Relaxed structures: CuAl with Ag on 2 of 10 Cu sites

The cell and atoms relaxed within their starting symmetry. The learned potential PET-MAD chose the sites of any additives.

The crystal (AgAl5Cu4), relaxed in r2SCAN:
{"group": "C2/m", "cell": {"a": 12.248, "b": 4.065, "c": 7.047, "beta": 124.42}, "sites": [["Ag", "2a", 0, 0, 0], ["Al", "2d", 0, 0.5, 0.5], ["Al", "4i", 0.1428, 0.5, 0.0036], ["Al", "4i", 0.1613, 0, 0.4707], ["Cu", "4i", 0.1013, 0, 0.7524], ["Cu", "4i", 0.2372, 0.5, 0.7474]]}
